Relaxed surfaces of GeTa2 (I4/mcm)

Miller indices refer to the conventional cell with roughly a = 6.2 Å, c = 5.2 Å. A slab's termination, or an adsorbate's site, needn't be the most stable one. Unless it was free, the lattice is the bulk crystal's, which may come from another functional.

A (112) slab (10 Ge and 20 Ta atoms), relaxed in r2SCAN:
30
Lattice="5.1019 0 0 0 8.7591 0 0 0 25.327" pbc="T T F"
Ge 2.174 4.436 7.853
Ge 2.174 8.703 7.853
Ta 0.787 2.19 7.995
Ta 4.799 5.176 8.399
Ta 4.799 7.963 8.399
Ta 3.354 2.19 8.938
Ta 2.05 6.569 9.554
Ta 0.842 0.732 10.391
Ta 0.842 3.647 10.391
Ge 3.344 4.398 10.416
Ge 3.344 8.741 10.416
Ta 4.759 6.569 11.147
Ta 3.358 2.19 11.969
Ge 4.698 0.002 12.663
Ge 4.698 4.377 12.663
Ta 2.147 5.188 12.663
Ta 2.147 7.951 12.663
Ta 0.937 2.19 13.358
Ta 4.638 6.569 14.18
Ta 3.453 0.732 14.936
Ta 3.453 3.647 14.936
Ge 0.951 4.398 14.911
Ge 0.951 8.741 14.911
Ta 2.245 6.569 15.773
Ta 0.941 2.19 16.389
Ta 4.598 5.176 16.928
Ta 4.598 7.963 16.928
Ta 3.508 2.19 17.332
Ge 2.121 4.436 17.474
Ge 2.121 8.703 17.474

A (101) slab (8 Ge and 16 Ta atoms), relaxed in r2SCAN:
24
Lattice="5.1019 0 0 -1.3424 4.9221 0 0 0 29.6087" pbc="T T F"
Ge 0.864 3.284 7.438
Ta 3.462 2.777 7.747
Ta 0.752 0.521 8.38
Ta 3.419 0.022 9.368
Ge 2.037 2.32 9.812
Ta -0.455 3.051 10.141
Ta 0.823 0.6 11.463
Ge 3.384 1.309 11.766
Ta 2.028 3.589 12.172
Ta -0.402 2.94 13.444
Ge 4.696 0.297 13.816
Ta 2.157 1.014 14.145
Ta 2.138 3.499 15.464
Ge -0.401 4.216 15.793
Ta -0.405 1.573 16.164
Ta 2.267 0.924 17.437
Ge 0.911 3.204 17.842
Ta 3.472 3.913 18.146
Ta -0.352 1.463 19.468
Ge 2.258 2.193 19.797
Ta 0.876 4.492 20.241
Ta 3.542 3.992 21.229
Ta 0.833 1.736 21.862
Ge 3.431 1.229 22.17

A (211) slab (10 Ge and 20 Ta atoms), relaxed in r2SCAN:
30
Lattice="5.1019 0 0 -1.0747 8.0375 0 0 0 25.9168" pbc="T T F"
Ge 2.077 5.332 7.239
Ta 0.701 0.671 8.008
Ge 0.665 3.338 8.129
Ta 3.2 3.005 8.237
Ta -0.565 5.737 8.196
Ta 2.059 7.601 8.506
Ge 4.358 1.478 9.961
Ta 1.97 5.051 10.029
Ta 1.768 1.957 10.481
Ta -0.598 7.161 10.501
Ta 4.451 3.938 10.819
Ge 1.969 7.609 11.137
Ge 0.686 5.686 12.363
Ta 4.458 1.37 12.594
Ta 1.887 3.369 12.873
Ta 3.215 6.177 13.044
Ta 1.718 0.139 13.323
Ge 4.416 3.86 13.554
Ge 3.132 1.937 14.78
Ta 0.651 5.608 15.098
Ta 0.598 2.385 15.416
Ta 3.334 7.588 15.435
Ta 3.132 4.494 15.888
Ge 1.818 0.03 15.956
Ta 3.043 1.944 17.411
Ta 0.565 3.809 17.721
Ta 1.902 6.541 17.68
Ge -0.665 6.208 17.788
Ta 0.374 0.837 17.908
Ge 3.025 4.214 18.678

A (111) slab (28 Ge and 56 Ta atoms), relaxed in r2SCAN:
84
Lattice="8.7591 0 0 0 13.6492 0 0 0 26.6559" pbc="T T F"
Ta 5.293 12.531 7.729
Ta 7.845 12.531 7.729
Ge 4.418 9.899 7.964
Ge 8.721 9.899 7.964
Ge 0.039 2.927 8.072
Ge 4.34 2.927 8.072
Ta 6.569 1.513 8.188
Ta 2.19 8.613 8.522
Ta 2.19 11.467 8.663
Ta 6.569 4.392 8.792
Ta 0.697 0.629 9.171
Ta 3.682 0.629 9.171
Ta 5.138 7.682 9.236
Ta 8 7.682 9.236
Ge 0.155 5.13 9.55
Ge 4.225 5.13 9.55
Ta 6.569 10.323 9.574
Ta 2.19 3.331 9.76
Ge 4.412 11.819 10.027
Ge 8.727 11.819 10.027
Ta 2.19 6.579 10.326
Ta 6.569 13.418 10.291
Ta 5.166 2.736 10.756
Ta 7.973 2.736 10.756
Ta 0.745 9.456 10.773
Ta 3.635 9.456 10.773
Ta 6.569 5.455 11.36
Ta 2.19 12.368 11.431
Ge 4.394 0.241 11.668
Ge 8.744 0.241 11.668
Ge 4.423 6.983 11.677
Ge 8.716 6.983 11.677
Ta 2.19 1.735 11.873
Ta 6.569 8.588 11.863
Ta 0.779 4.603 12.412
Ta 3.6 4.603 12.412
Ta 5.181 11.438 12.521
Ta 7.958 11.438 12.521
Ta 6.569 0.716 13.145
Ta 2.19 7.509 13.113
Ge 4.383 2.233 13.321
Ge 8.755 2.233 13.321
Ge 0.004 9.005 13.335
Ge 4.376 9.005 13.335
Ta 6.569 3.73 13.543
Ta 2.19 10.523 13.511
Ta 0.801 13.45 14.135
Ta 3.579 13.45 14.135
Ta 5.159 6.636 14.244
Ta 7.98 6.636 14.244
Ta 2.19 2.651 14.793
Ta 6.569 9.504 14.783
Ge 0.043 4.256 14.978
Ge 4.336 4.256 14.978
Ge 0.015 10.998 14.988
Ge 4.365 10.998 14.988
Ta 6.569 12.521 15.225
Ta 2.19 5.784 15.296
Ta 5.124 1.783 15.883
Ta 8.014 1.783 15.883
Ta 0.786 8.503 15.899
Ta 3.593 8.503 15.899
Ta 6.569 4.66 16.33
Ta 2.19 11.47 16.365
Ge 0.032 13.069 16.629
Ge 4.347 13.069 16.629
Ta 6.569 7.907 16.896
Ta 2.19 0.916 17.082
Ge 4.534 6.109 17.106
Ge 8.604 6.109 17.106
Ta 0.759 3.557 17.42
Ta 3.621 3.557 17.42
Ta 5.077 10.609 17.484
Ta 8.062 10.609 17.484
Ta 2.19 6.847 17.864
Ta 6.569 13.421 17.993
Ta 6.569 2.625 18.134
Ta 2.19 9.726 18.468
Ge 4.419 8.312 18.583
Ge 8.72 8.312 18.583
Ge 0.038 1.34 18.692
Ge 4.341 1.34 18.692
Ta 0.914 12.357 18.927
Ta 3.466 12.357 18.927
